Relaxed structures from a DFT study of the etch step (*O)3Si(OH) + HF(g) → (*O)2SiF(OH) + *OH (HF breaking the Si-O back bond) on amorphous SiO2 with 1.4 free OH per nm²

They can include metastable forms, forms that only their symmetry keeps from distorting, and reference structures, such as a clean host or a free molecule. Many lattices were held, and may come from another functional. Learned potentials proposed many of the starting structures, and made any amorphous part.

A slab (1 F, 9 H, 58 O and 29 Si atoms), relaxed in r2SCAN+rVV10 with the first 34 atoms held:
97
Lattice="12.0481 0 0 -0.1842 12.0409 0 0 0 25" pbc="T T F"
H 6.495 8.504 6
H 1.397 2.37 6.221
H 5.891 4.253 6.189
H 11.44 11.547 6.235
O 0.269 11.591 6.618
O 0.771 2.226 6.933
O 8.161 3.645 7.092
H 10.633 4.226 7.212
Si 6.606 3.958 7.436
Si 6.571 8.685 7.449
Si 0.771 0.764 7.654
O 7.192 10.182 7.744
H 2.94 4.14 7.884
Si 9.444 3.98 8.027
O 5.941 2.668 8.148
O 7.549 7.546 8.092
O 5.076 8.57 8.086
O 2.237 0.405 8.21
O 6.488 5.182 8.481
O 9.145 0.083 8.704
O 11.695 0.874 8.784
O 9.067 5.368 8.81
O 3.884 10.753 8.875
O 9.703 2.679 8.951
Si 7.654 6.183 8.968
Si 7.948 10.878 9.001
Si 3.326 0.06 9.347
Si 10.2 1.178 9.301
Si 4.285 9.267 9.312
O 8.806 9.659 9.647
O 2.968 8.441 9.835
O 6.863 11.426 10.101
O 5.329 9.28 10.562
O 2.308 11.819 10.685
Si 2.981 4.3 9.356
O 3.044 5.892 9.542
Si 5.341 2.511 9.635
O 4.48 1.148 9.654
O 4.341 3.711 10.001
O 1.755 3.641 10.211
O 7.402 6.402 10.556
Si 2.857 7.051 10.624
O 6.587 2.654 10.652
O 10.454 1.048 10.862
O 1.407 6.815 11.327
Si 9.119 9.535 11.277
O 9.179 3.219 11.518
O 4.094 7.132 11.681
O 10.535 10.17 11.733
Si 7.071 11.624 11.682
Si 7.735 2.525 11.759
O 11.813 3.119 11.831
Si 1.368 3.308 11.76
O 9.029 8.001 11.78
O 8.097 0.945 11.866
Si 10.452 2.263 11.926
Si 7.754 7.011 12.015
Si 5.06 8.425 11.96
O 7.963 10.344 12.087
Si 2.039 0.292 12.167
O 2.107 1.934 12.237
O 6.467 7.872 12.522
O 0.325 11.913 12.514
O 1.733 4.619 12.699
O 5.8 11.913 12.658
Si 1.212 6.172 12.808
O 4.334 9.394 13.023
Si 11.35 10.752 13.02
O 7.242 3.013 13.192
O 8.11 5.911 13.151
O 10.238 1.473 13.294
O 2.846 11.647 13.255
H 10.841 4.738 13.412
O 11.732 6.131 13.427
O 0.263 9.544 13.527
O 1.944 7.292 13.748
F 10.364 4.047 13.868
Si 3.637 10.454 14.03
Si 9.353 0.477 14.241
O 10.278 11.269 14.188
Si 6.286 0.087 14.289
O 7.71 11.686 14.34
Si 1.229 8.608 14.437
Si 7.585 2.668 14.746
Si 8.267 5.716 14.78
O 2.497 9.58 14.88
O 4.873 11.187 14.88
O 6.301 1.589 14.979
Si 11.379 6.459 15.048
O 8.861 1.742 15.22
O 9.76 6.339 15.159
O 7.884 4.186 15.297
O 0.104 7.868 15.412
H 7.273 7.564 15.545
O 7.177 6.609 15.578
H 11.666 4.485 16.014
O 0.037 5.351 15.992

A slab (1 F, 9 H, 58 O and 29 Si atoms), relaxed in r2SCAN+rVV10 with the first 34 atoms held:
97
Lattice="12.0481 0 0 -0.1842 12.0409 0 0 0 25" pbc="T T F"
H 6.495 8.504 6
H 1.397 2.37 6.221
H 5.891 4.253 6.189
H 11.44 11.547 6.235
O 0.269 11.591 6.618
O 0.771 2.226 6.933
O 8.161 3.645 7.092
H 10.633 4.226 7.212
Si 6.606 3.958 7.436
Si 6.571 8.685 7.449
Si 0.771 0.764 7.654
O 7.192 10.182 7.744
H 2.94 4.14 7.884
Si 9.444 3.98 8.027
O 5.941 2.668 8.148
O 7.549 7.546 8.092
O 5.076 8.57 8.086
O 2.237 0.405 8.21
O 6.488 5.182 8.481
O 9.145 0.083 8.704
O 11.695 0.874 8.784
O 9.067 5.368 8.81
O 3.884 10.753 8.875
O 9.703 2.679 8.951
Si 7.654 6.183 8.968
Si 7.948 10.878 9.001
Si 3.326 0.06 9.347
Si 10.2 1.178 9.301
Si 4.285 9.267 9.312
O 8.806 9.659 9.647
O 2.968 8.441 9.835
O 6.863 11.426 10.101
O 5.329 9.28 10.562
O 2.308 11.819 10.685
Si 2.949 4.293 9.358
O 3.024 5.887 9.524
Si 5.332 2.517 9.642
O 4.485 1.145 9.651
O 4.315 3.706 9.996
O 1.719 3.639 10.216
O 7.372 6.426 10.531
Si 2.85 7.043 10.613
O 6.546 2.678 10.708
O 10.45 1.101 10.871
O 1.403 6.819 11.309
Si 9.134 9.552 11.273
O 9.123 3.265 11.568
O 4.112 7.105 11.647
O 10.547 10.172 11.742
Si 7.067 11.615 11.683
O 8.099 0.937 11.828
Si 7.692 2.5 11.818
Si 1.341 3.328 11.782
O 9.033 8.01 11.767
O 11.778 3.164 11.907
Si 10.424 2.3 11.951
Si 7.747 7.053 11.959
Si 5.054 8.404 11.953
O 7.961 10.332 12.077
Si 2.044 0.294 12.171
O 2.076 1.937 12.235
H 8.739 5.085 12.432
O 6.466 7.834 12.537
O 0.335 11.897 12.523
O 1.748 4.638 12.689
O 5.8 11.9 12.658
Si 1.207 6.191 12.804
O 8.232 5.768 12.926
O 4.326 9.369 13.007
Si 11.371 10.736 13.04
O 2.864 11.642 13.248
O 10.173 1.537 13.329
O 7.26 2.926 13.292
O 11.754 6.2 13.426
O 0.255 9.523 13.57
O 1.997 7.314 13.705
Si 3.637 10.43 14.023
F 9.646 4.292 14.126
O 10.299 11.29 14.185
Si 6.288 0.023 14.297
Si 9.356 0.466 14.271
O 7.721 11.656 14.297
Si 1.259 8.582 14.451
Si 7.55 2.564 14.875
Si 8.592 5.36 14.861
O 2.508 9.58 14.885
O 4.887 11.117 14.876
O 6.275 1.485 15.048
Si 11.493 6.402 15.059
O 7.413 6.452 15.231
O 8.851 1.644 15.323
O 9.892 6.333 15.339
H 7.754 7.329 15.423
O 7.725 4.041 15.52
O 0.209 7.818 15.466
H 11.898 4.38 15.901
O 0.241 5.258 15.891

A slab (1 F, 9 H, 58 O and 29 Si atoms), relaxed in r2SCAN+rVV10 with the first 34 atoms held:
97
Lattice="12.0481 0 0 -0.1842 12.0409 0 0 0 25" pbc="T T F"
H 6.495 8.504 6
H 1.397 2.37 6.221
H 5.891 4.253 6.189
H 11.44 11.547 6.235
O 0.269 11.591 6.618
O 0.771 2.226 6.933
O 8.161 3.645 7.092
H 10.633 4.226 7.212
Si 6.606 3.958 7.436
Si 6.571 8.685 7.449
Si 0.771 0.764 7.654
O 7.192 10.182 7.744
H 2.94 4.14 7.884
Si 9.444 3.98 8.027
O 5.941 2.668 8.148
O 7.549 7.546 8.092
O 5.076 8.57 8.086
O 2.237 0.405 8.21
O 6.488 5.182 8.481
O 9.145 0.083 8.704
O 11.695 0.874 8.784
O 9.067 5.368 8.81
O 3.884 10.753 8.875
O 9.703 2.679 8.951
Si 7.654 6.183 8.968
Si 7.948 10.878 9.001
Si 3.326 0.06 9.347
Si 10.2 1.178 9.301
Si 4.285 9.267 9.312
O 8.806 9.659 9.647
O 2.968 8.441 9.835
O 6.863 11.426 10.101
O 5.329 9.28 10.562
O 2.308 11.819 10.685
Si 2.937 4.28 9.364
O 2.95 5.874 9.555
O 4.486 1.153 9.661
Si 5.346 2.527 9.665
O 4.32 3.72 9.991
O 1.725 3.576 10.22
O 7.265 6.542 10.464
Si 2.834 7.048 10.634
O 6.517 2.702 10.805
O 10.446 1.064 10.869
Si 9.167 9.524 11.256
O 1.409 6.822 11.398
O 9.134 3.224 11.616
O 4.119 7.098 11.64
O 9.029 7.99 11.73
O 10.611 10.078 11.734
Si 7.09 11.603 11.682
O 8.076 0.942 11.849
Si 1.348 3.275 11.787
Si 7.688 2.507 11.91
O 11.784 3.107 11.94
Si 7.713 7.056 11.913
Si 5.059 8.4 11.945
Si 10.423 2.241 11.969
O 8.035 10.356 12.063
Si 2.071 0.25 12.19
O 2.073 1.89 12.268
H 8.708 5.145 12.424
O 6.472 7.883 12.545
O 0.386 11.787 12.549
O 1.794 4.582 12.683
O 5.84 11.841 12.7
O 8.071 5.769 12.804
Si 1.274 6.131 12.877
O 4.302 9.349 12.997
Si 11.433 10.609 13.041
O 10.19 1.426 13.328
O 2.906 11.627 13.273
O 7.38 2.865 13.454
O 11.877 6.058 13.642
O 0.289 9.388 13.611
O 2.079 7.247 13.777
Si 3.666 10.402 14.04
F 9.647 4.343 14.053
O 10.37 11.157 14.194
Si 9.433 0.318 14.28
O 7.783 11.542 14.309
Si 6.174 11.967 14.334
Si 1.332 8.514 14.516
O 2.547 9.557 14.924
O 4.93 11.051 14.905
Si 7.707 2.393 15.003
O 6.4 1.358 15.156
Si 8.941 5.07 15.303
Si 11.826 6.212 15.297
O 8.998 1.444 15.404
H 8.171 7.138 15.441
O 7.836 6.238 15.455
O 0.346 7.741 15.6
O 8.04 3.772 15.827
O 10.329 5.817 15.848
O 0.862 5.229 15.997
H 0.612 4.316 16.151

A slab (1 F, 9 H, 58 O and 29 Si atoms), relaxed in r2SCAN+rVV10 with the first 34 atoms held:
97
Lattice="12.0481 0 0 -0.1842 12.0409 0 0 0 25" pbc="T T F"
H 6.495 8.504 6
H 1.397 2.37 6.221
H 5.891 4.253 6.189
H 11.44 11.547 6.235
O 0.269 11.591 6.618
O 0.771 2.226 6.933
O 8.161 3.645 7.092
H 10.633 4.226 7.212
Si 6.606 3.958 7.436
Si 6.571 8.685 7.449
Si 0.771 0.764 7.654
O 7.192 10.182 7.744
H 2.94 4.14 7.884
Si 9.444 3.98 8.027
O 5.941 2.668 8.148
O 7.549 7.546 8.092
O 5.076 8.57 8.086
O 2.237 0.405 8.21
O 6.488 5.182 8.481
O 9.145 0.083 8.704
O 11.695 0.874 8.784
O 9.067 5.368 8.81
O 3.884 10.753 8.875
O 9.703 2.679 8.951
Si 7.654 6.183 8.968
Si 7.948 10.878 9.001
Si 3.326 0.06 9.347
Si 10.2 1.178 9.301
Si 4.285 9.267 9.312
O 8.806 9.659 9.647
O 2.968 8.441 9.835
O 6.863 11.426 10.101
O 5.329 9.28 10.562
O 2.308 11.819 10.685
Si 3.062 4.285 9.361
O 3.142 5.879 9.52
O 4.48 1.133 9.641
Si 5.376 2.458 9.632
O 4.429 3.692 10.031
O 1.835 3.618 10.2
O 7.363 6.403 10.545
O 6.693 2.373 10.579
Si 2.866 7.03 10.594
O 10.385 1.057 10.877
O 1.396 6.757 11.223
Si 9.117 9.488 11.256
O 9.152 3.204 11.585
O 10.561 10.099 11.608
O 11.818 3.174 11.735
Si 1.386 3.322 11.741
O 4.086 7.117 11.671
Si 7.044 11.565 11.704
Si 7.729 2.481 11.786
O 8.999 7.967 11.777
Si 10.494 2.297 11.922
Si 7.701 7.008 12.008
Si 5.022 8.424 11.959
O 7.97 10.312 12.08
Si 1.99 0.286 12.151
O 8.152 0.874 12.177
O 2.065 1.924 12.238
O 0.264 11.904 12.423
O 6.437 7.896 12.52
O 5.735 11.881 12.601
O 1.755 4.626 12.664
Si 1.155 6.16 12.723
Si 11.276 10.754 12.919
O 4.256 9.384 12.997
O 7.005 3.072 13.066
O 8 5.882 13.126
O 11.682 6.101 13.288
O 2.753 11.62 13.257
O 10.337 1.624 13.351
O 1.869 7.326 13.628
O 0.14 9.586 13.572
Si 9.154 0.538 13.922
O 10.054 11.309 13.883
Si 3.525 10.409 14.019
Si 6.164 0.048 14.262
Si 1.111 8.57 14.394
O 7.569 11.67 14.376
Si 7.315 2.711 14.626
Si 8.181 5.701 14.749
O 6.098 1.596 14.869
O 8.656 1.823 14.942
Si 11.354 6.299 14.905
O 2.393 9.533 14.856
O 4.764 11.152 14.853
O 9.735 6.106 15.066
O 7.665 4.191 15.219
O 0.009 7.751 15.32
H 9.904 2.57 15.646
O 7.198 6.671 15.586
H 7.427 7.6 15.661
O 0.058 5.196 15.797
H 11.646 4.352 15.942
F 10.631 2.925 16.155

A slab (1 F, 9 H, 58 O and 29 Si atoms), relaxed in r2SCAN+rVV10 with the first 34 atoms held:
97
Lattice="12.0481 0 0 -0.1842 12.0409 0 0 0 25" pbc="T T F"
H 6.495 8.504 6
H 1.397 2.37 6.221
H 5.891 4.253 6.189
H 11.44 11.547 6.235
O 0.269 11.591 6.618
O 0.771 2.226 6.933
O 8.161 3.645 7.092
H 10.633 4.226 7.212
Si 6.606 3.958 7.436
Si 6.571 8.685 7.449
Si 0.771 0.764 7.654
O 7.192 10.182 7.744
H 2.94 4.14 7.884
Si 9.444 3.98 8.027
O 5.941 2.668 8.148
O 7.549 7.546 8.092
O 5.076 8.57 8.086
O 2.237 0.405 8.21
O 6.488 5.182 8.481
O 9.145 0.083 8.704
O 11.695 0.874 8.784
O 9.067 5.368 8.81
O 3.884 10.753 8.875
O 9.703 2.679 8.951
Si 7.654 6.183 8.968
Si 7.948 10.878 9.001
Si 3.326 0.06 9.347
Si 10.2 1.178 9.301
Si 4.285 9.267 9.312
O 8.806 9.659 9.647
O 2.968 8.441 9.835
O 6.863 11.426 10.101
O 5.329 9.28 10.562
O 2.308 11.819 10.685
Si 2.972 4.293 9.356
O 3.052 5.886 9.526
Si 5.338 2.51 9.634
O 4.486 1.143 9.653
O 4.332 3.703 10.005
O 1.742 3.63 10.203
O 7.385 6.407 10.55
O 6.591 2.654 10.649
Si 2.857 7.042 10.611
O 10.448 1.067 10.871
O 1.406 6.806 11.295
Si 9.119 9.528 11.274
O 9.173 3.244 11.549
O 4.102 7.119 11.663
O 10.54 10.159 11.715
Si 7.07 11.623 11.682
Si 7.73 2.531 11.762
Si 1.373 3.318 11.767
O 9.015 7.997 11.784
O 8.096 0.95 11.881
Si 10.458 2.288 11.926
O 11.812 3.145 11.879
Si 7.737 7.012 12.006
Si 5.048 8.42 11.955
O 7.969 10.347 12.084
Si 2.033 0.294 12.164
O 2.102 1.933 12.231
O 6.457 7.875 12.531
O 0.314 11.917 12.494
O 5.788 11.904 12.643
O 1.79 4.625 12.672
Si 1.213 6.162 12.782
O 4.314 9.383 13.015
Si 11.351 10.749 13.001
O 8.063 5.886 13.128
O 7.216 3.016 13.195
O 10.212 1.577 13.336
O 2.829 11.637 13.256
O 11.756 6.103 13.382
O 0.247 9.55 13.539
O 1.96 7.299 13.702
Si 3.607 10.432 14.027
O 10.26 11.304 14.134
Si 9.337 0.494 14.224
Si 6.262 0.061 14.276
O 7.695 11.69 14.322
Si 1.208 8.574 14.421
Si 7.545 2.627 14.736
Si 8.261 5.701 14.744
O 2.475 9.558 14.875
O 4.857 11.161 14.87
O 6.26 1.57 14.965
Si 11.402 6.355 14.978
O 9.772 6.209 15.097
O 8.817 1.719 15.242
O 7.961 4.138 15.297
H 7.059 7.483 15.376
O 0.088 7.799 15.365
O 7.168 6.55 15.574
O 0.027 5.237 15.918
H 11.477 4.623 16.372
H 9.29 3.801 16.501
F 10.025 3.788 17.088
